Relaxed structures: Pnma Li3PO4(100) on P-3m1 CaMg2Bi2(01-11)

3 cells of Li3PO4(100) on 2 of CaMg2Bi2(01-11), with [001] along [2-1-10]; the film is strained by −2.9% and −4.6% in the plane and +3.2% along its normal. The learned potential PET-MAD placed the film on the substrate, for up to three pairs of terminations. DFT then relaxed up to 6 Å on each side of the interface, with the rest of the substrate held and the rest of the film rigid, and the same atoms of each slab alone.

The interface (28 Bi, 14 Ca, 72 Li, 28 Mg, 96 O and 24 P atoms), relaxed in r2SCAN+rVV10:
262
Lattice="4.7341 0 0 0 17.3598 0 0 0 60.48" pbc="T T F"
Bi 2.368 5.555 6.596
Bi 0.001 14.235 6.596
Mg 0.001 5.758 8.193
Mg 2.368 14.438 8.193
Mg 2.368 7.734 8.383
Mg 0.001 16.414 8.383
Ca 2.37 3.083 8.6
Ca 0.003 11.763 8.6
Bi 2.369 0.003 9.731
Bi 0.002 8.682 9.731
Bi 0 3.921 10.53
Bi 2.367 12.6 10.53
Mg 0.003 6.594 11.803
Mg 2.37 15.274 11.803
Ca 0.003 0.971 11.97
Ca 2.37 9.651 11.97
Mg 2.367 4.152 12.143
Mg 0 12.832 12.143
Bi 2.367 6.763 13.542
Bi 0 15.443 13.542
Bi 2.367 1.986 14.083
Bi 0 10.666 14.083
Mg 2.367 4.597 15.483
Mg 0 13.277 15.483
Ca 0 7.746 15.62
Ca 2.367 16.426 15.62
Mg 0 2.216 15.757
Mg 2.367 10.896 15.757
Bi 0 4.827 17.156
Bi 2.367 13.506 17.156
Bi 0 0.049 17.697
Bi 2.367 8.729 17.697
Mg 0 2.66 19.096
Mg 2.367 11.34 19.096
Ca 2.367 5.809 19.233
Ca 0 14.489 19.233
Mg 2.367 0.279 19.371
Mg 0 8.959 19.371
Bi 2.367 2.89 20.77
Bi 0 11.57 20.77
Bi 0 6.793 21.311
Bi 2.367 15.473 21.311
Mg 2.367 0.724 22.71
Mg 0 9.404 22.71
Ca 0 3.873 22.847
Ca 2.367 12.553 22.847
Mg 2.367 7.022 22.984
Mg 0 15.702 22.984
Bi 0 0.954 24.384
Bi 2.367 9.633 24.384
Bi 2.367 4.856 24.924
Bi 0 13.536 24.924
Mg 4.713 16.142 26.244
Mg 2.384 7.463 26.27
Ca 2.382 1.947 26.468
Ca 4.716 10.608 26.459
Mg 0.005 5.02 26.673
Mg 2.361 13.695 26.661
Bi 0.025 7.691 27.917
Bi 2.338 16.391 27.863
Bi 2.306 11.509 28.634
Bi 0.058 2.866 28.674
Ca 4.705 17.19 29.807
Ca 2.39 8.495 29.868
Mg 4.661 12.51 29.91
Mg 2.435 3.789 30.035
Mg 2.309 14.496 30.142
Mg 0.045 5.793 30.23
Bi 4.67 14.659 31.686
Bi 2.417 5.979 31.793
O 0.916 1.366 34.274
O 0.871 3.894 34.304
Li 3.739 4.149 34.297
O 0.94 9.672 34.318
Li 3.793 1.169 34.414
Li 3.777 6.92 34.381
O 0.893 7.149 34.382
Li 3.818 9.868 34.464
Li 3.867 12.781 34.46
O 1.006 12.953 34.481
O 1.008 15.481 34.513
Li 3.859 15.651 34.504
P 1.383 2.638 35.009
O 2.935 2.653 35.005
P 1.404 8.412 35.074
O 2.955 8.399 35.076
P 1.485 14.207 35.218
O 3.034 14.205 35.228
Li 0.932 5.501 35.302
Li 0.995 11.29 35.324
Li 0.984 17.147 35.334
O 3.679 5.509 35.614
O 3.719 11.3 35.631
O 3.708 17.134 35.634
O 0.924 2.616 36.493
O 0.937 8.44 36.552
O 0.998 14.2 36.688
Li 3.691 2.651 36.775
Li 3.703 8.397 36.834
Li 3.763 14.208 36.949
O 1.644 5.516 37.061
P 3.18 5.512 37.068
O 1.676 11.295 37.076
P 3.211 11.293 37.088
O 1.67 17.127 37.086
P 3.204 17.134 37.092
O 3.689 1.038 37.825
O 3.672 4.256 37.816
O 3.678 6.764 37.82
O 3.694 10.031 37.827
O 3.708 15.891 37.849
Li 0.887 1.256 37.872
Li 0.877 4.022 37.861
Li 0.882 7.007 37.873
Li 0.892 9.817 37.884
O 3.71 12.533 37.851
Li 0.906 12.762 37.912
Li 0.904 15.65 37.91
Li 3.252 1.168 39.689
Li 3.251 4.096 39.691
Li 3.252 6.955 39.689
Li 3.251 9.883 39.691
Li 3.252 12.741 39.689
Li 3.251 15.67 39.691
O 1.325 1.381 39.764
O 1.321 3.887 39.764
O 1.325 7.168 39.764
O 1.321 9.673 39.764
O 1.325 12.954 39.764
O 1.321 15.46 39.764
P 0.839 2.633 40.521
O 4.038 2.631 40.524
P 0.839 8.42 40.521
O 4.038 8.418 40.524
P 0.839 14.206 40.521
O 4.038 14.205 40.524
Li 1.361 5.527 40.716
Li 1.361 11.314 40.716
Li 1.361 17.101 40.716
O 3.303 5.526 40.99
O 3.303 11.312 40.99
O 3.303 17.099 40.99
O 1.341 2.634 41.971
O 1.341 8.421 41.971
O 1.341 14.207 41.971
Li 3.283 2.633 42.244
Li 3.283 8.419 42.244
Li 3.283 14.206 42.244
O 0.607 5.528 42.436
P 3.806 5.526 42.439
O 0.607 11.314 42.436
P 3.806 11.313 42.439
O 0.607 17.101 42.436
P 3.806 17.099 42.439
O 3.32 0.991 43.197
O 3.324 4.272 43.196
O 3.32 6.778 43.197
O 3.324 10.059 43.196
O 3.32 12.564 43.197
O 3.324 15.846 43.196
Li 1.393 1.205 43.271
Li 1.393 4.063 43.269
Li 1.393 6.991 43.271
Li 1.393 9.85 43.269
Li 1.393 12.778 43.271
Li 1.393 15.636 43.269
Li 3.76 1.167 45.058
O 0.955 1.381 45.133
O 0.954 3.886 45.134
Li 3.76 4.1 45.061
Li 3.76 6.954 45.058
O 0.955 7.167 45.133
O 0.954 9.672 45.134
Li 3.76 9.886 45.061
Li 3.76 12.74 45.058
O 0.955 12.954 45.133
O 0.954 15.459 45.134
Li 3.76 15.673 45.061
P 1.44 2.633 45.89
O 2.974 2.633 45.894
P 1.44 8.42 45.89
O 2.974 8.42 45.894
P 1.44 14.206 45.89
O 2.974 14.206 45.894
Li 0.917 5.527 46.086
Li 0.917 11.314 46.086
Li 0.917 17.101 46.086
O 3.709 5.527 46.36
O 3.709 11.313 46.36
O 3.709 17.1 46.36
O 0.937 2.633 47.34
O 0.937 8.419 47.34
O 0.937 14.206 47.34
Li 3.729 2.634 47.614
Li 3.729 8.421 47.614
Li 3.729 14.207 47.614
O 1.672 5.526 47.806
P 3.206 5.527 47.81
O 1.672 11.313 47.806
P 3.206 11.313 47.81
O 1.672 17.099 47.806
P 3.206 17.1 47.81
O 3.69 0.994 48.566
Li 0.885 1.204 48.641
Li 0.885 4.062 48.639
O 3.691 4.274 48.568
O 3.69 6.78 48.566
Li 0.885 6.99 48.641
Li 0.885 9.849 48.639
O 3.691 10.061 48.568
O 3.69 12.567 48.566
Li 0.885 12.777 48.641
Li 0.885 15.636 48.639
O 3.691 15.848 48.568
Li 3.259 1.15 50.43
Li 3.257 4.112 50.43
Li 3.259 6.936 50.43
Li 3.257 9.898 50.43
Li 3.259 12.723 50.43
Li 3.257 15.685 50.43
O 1.331 1.381 50.481
O 1.327 3.885 50.48
O 1.331 7.168 50.481
O 1.327 9.672 50.48
O 1.331 12.955 50.481
O 1.327 15.458 50.48
P 0.836 2.633 51.226
O 4.037 2.631 51.239
P 0.836 8.419 51.226
O 4.037 8.417 51.239
P 0.836 14.206 51.226
O 4.037 14.204 51.239
Li 1.357 5.526 51.444
Li 1.357 11.313 51.444
Li 1.357 17.099 51.444
O 3.32 5.524 51.73
O 3.32 11.31 51.73
O 3.32 17.097 51.73
O 1.346 2.635 52.681
O 1.346 8.421 52.681
O 1.346 14.208 52.681
Li 3.338 2.633 52.984
Li 3.338 8.42 52.984
Li 3.338 14.206 52.984
O 0.615 5.528 53.19
P 3.8 5.526 53.205
O 0.615 11.314 53.19
P 3.8 11.312 53.205
O 0.615 17.101 53.19
P 3.8 17.099 53.205
O 3.323 1.004 53.927
Li 1.462 1.193 53.853
Li 1.464 4.074 53.851
O 3.327 4.261 53.929
O 3.323 6.79 53.927
Li 1.462 6.979 53.853
Li 1.464 9.861 53.851
O 3.327 10.047 53.929
O 3.323 12.577 53.927
Li 1.462 12.766 53.853
Li 1.464 15.648 53.851
O 3.327 15.834 53.929

The strained slab of Pnma Li3PO4(100) alone (72 Li, 96 O and 24 P atoms), relaxed in r2SCAN+rVV10:
192
Lattice="4.7341 0 0 0 17.3598 0 0 0 33.6" pbc="T T F"
O 0.94 1.361 7.019
O 0.94 3.888 7.02
O 0.941 7.148 7.021
O 0.941 9.675 7.021
O 0.941 12.935 7.021
O 0.94 15.462 7.021
Li 3.819 1.167 7.083
Li 3.819 4.083 7.083
Li 3.82 6.954 7.085
Li 3.819 9.87 7.084
Li 3.82 12.74 7.085
Li 3.819 15.656 7.085
P 1.421 2.625 7.741
P 1.421 8.411 7.742
P 1.421 14.198 7.743
O 2.973 2.625 7.751
O 2.973 8.412 7.752
O 2.973 14.198 7.753
Li 0.974 5.518 7.962
Li 0.974 11.305 7.962
Li 0.974 17.092 7.961
O 3.697 5.518 8.268
O 3.697 11.305 8.268
O 3.697 17.092 8.268
O 0.948 2.625 9.219
O 0.948 8.411 9.22
O 0.948 14.198 9.22
Li 3.715 2.625 9.5
Li 3.714 8.411 9.501
Li 3.714 14.198 9.502
O 1.659 5.518 9.716
P 3.194 5.518 9.726
O 1.659 11.305 9.716
P 3.194 11.305 9.726
O 1.659 17.092 9.716
P 3.194 17.092 9.726
O 3.689 0.985 10.472
Li 0.887 1.216 10.526
Li 0.887 4.035 10.525
O 3.688 4.265 10.472
O 3.689 6.77 10.472
Li 0.888 7.002 10.526
Li 0.887 9.821 10.526
O 3.688 10.052 10.472
O 3.689 12.557 10.472
Li 0.887 12.789 10.526
Li 0.887 15.609 10.526
O 3.688 15.839 10.472
Li 3.245 1.161 12.325
Li 3.244 4.089 12.326
Li 3.245 6.947 12.325
Li 3.244 9.876 12.326
Li 3.245 12.734 12.325
Li 3.244 15.662 12.326
O 1.319 1.374 12.399
O 1.314 3.88 12.399
O 1.319 7.161 12.399
O 1.314 9.666 12.399
O 1.319 12.947 12.399
O 1.314 15.453 12.399
P 0.832 2.626 13.156
O 4.031 2.624 13.16
P 0.832 8.413 13.156
O 4.031 8.411 13.16
P 0.832 14.199 13.156
O 4.031 14.197 13.16
Li 1.354 5.52 13.352
Li 1.354 11.307 13.352
Li 1.354 17.093 13.352
O 3.296 5.518 13.626
O 3.296 11.305 13.626
O 3.296 17.092 13.626
O 1.335 2.627 14.606
O 1.335 8.413 14.606
O 1.335 14.2 14.606
Li 3.276 2.626 14.88
Li 3.276 8.412 14.88
Li 3.276 14.199 14.88
O 0.6 5.521 15.072
P 3.799 5.519 15.075
O 0.6 11.307 15.072
P 3.799 11.305 15.075
O 0.6 17.094 15.072
P 3.799 17.092 15.075
O 3.313 0.984 15.832
O 3.317 4.265 15.832
O 3.313 6.771 15.832
O 3.317 10.052 15.832
O 3.313 12.557 15.832
O 3.317 15.838 15.832
Li 1.386 1.198 15.907
Li 1.387 4.056 15.905
Li 1.386 6.984 15.907
Li 1.387 9.842 15.905
Li 1.386 12.771 15.907
Li 1.387 15.629 15.905
Li 3.753 1.16 17.694
Li 3.753 4.093 17.697
Li 3.753 6.947 17.694
Li 3.753 9.879 17.697
Li 3.753 12.733 17.694
Li 3.753 15.666 17.697
O 0.948 1.373 17.768
O 0.947 3.879 17.77
O 0.948 7.16 17.768
O 0.947 9.665 17.77
O 0.948 12.947 17.768
O 0.947 15.452 17.77
P 1.433 2.626 18.526
O 2.968 2.626 18.529
P 1.433 8.412 18.526
O 2.968 8.412 18.529
P 1.433 14.199 18.526
O 2.968 14.199 18.529
Li 0.91 5.52 18.722
Li 0.91 11.307 18.722
Li 0.91 17.093 18.722
O 3.702 5.519 18.995
O 3.702 11.306 18.995
O 3.702 17.093 18.995
O 0.93 2.625 19.976
O 0.93 8.412 19.976
O 0.93 14.198 19.976
Li 3.722 2.627 20.249
Li 3.722 8.414 20.249
Li 3.722 14.2 20.249
O 1.665 5.519 20.442
P 3.2 5.519 20.445
O 1.665 11.306 20.442
P 3.2 11.306 20.445
O 1.665 17.092 20.442
P 3.2 17.093 20.445
O 3.683 0.986 21.201
O 3.684 4.267 21.203
O 3.683 6.773 21.201
O 3.684 10.054 21.203
O 3.683 12.56 21.201
O 3.684 15.841 21.203
Li 0.878 1.196 21.277
Li 0.878 4.055 21.274
Li 0.878 6.983 21.277
Li 0.878 9.842 21.274
Li 0.878 12.77 21.277
Li 0.878 15.628 21.274
Li 3.252 1.143 23.065
O 1.324 1.374 23.116
O 1.32 3.878 23.116
Li 3.25 4.105 23.066
Li 3.252 6.929 23.065
O 1.324 7.161 23.116
O 1.32 9.665 23.116
Li 3.25 9.891 23.066
Li 3.252 12.716 23.065
O 1.324 12.948 23.116
O 1.32 15.451 23.116
Li 3.25 15.678 23.066
P 0.829 2.626 23.862
O 4.031 2.623 23.875
P 0.829 8.412 23.862
O 4.031 8.41 23.875
P 0.829 14.199 23.862
O 4.031 14.197 23.875
Li 1.351 5.519 24.08
Li 1.351 11.306 24.08
Li 1.351 17.092 24.08
O 3.313 5.516 24.366
O 3.313 11.303 24.366
O 3.313 17.09 24.366
O 1.339 2.627 25.316
O 1.339 8.414 25.316
O 1.339 14.201 25.316
Li 3.331 2.626 25.619
Li 3.331 8.413 25.619
Li 3.331 14.199 25.619
O 0.608 5.521 25.826
P 3.793 5.518 25.84
O 0.608 11.307 25.826
P 3.793 11.305 25.84
O 0.608 17.094 25.826
P 3.793 17.092 25.84
Li 1.455 1.186 26.488
Li 1.457 4.067 26.486
Li 1.455 6.972 26.488
Li 1.457 9.854 26.486
Li 1.455 12.759 26.488
Li 1.457 15.64 26.486
O 3.316 0.997 26.563
O 3.32 4.254 26.565
O 3.316 6.783 26.563
O 3.32 10.04 26.565
O 3.316 12.57 26.563
O 3.32 15.827 26.565
